Relaxed crystal structures

Mg3Ni3MnO8 (C2/m), relaxed in r2SCAN+U:
{"group": "C2/m", "cell": {"a": 8.343, "b": 8.346, "c": 5.893, "beta": 134.88}, "sites": [["Mn", "2a", 0, 0, 0], ["Ni", "4e", 0.25, 0.25, 0], ["Ni", "2c", 0, 0, 0.5], ["Mg", "4f", 0.25, 0.25, 0.5], ["Mg", "2d", 0, 0.5, 0.5], ["O", "4h", 0, 0.2512, 0.5], ["O", "4g", 0, 0.2286, 0], ["O", "4i", 0.2287, 0, 0.0001], ["O", "4i", 0.2294, 0, 0.4569]]}
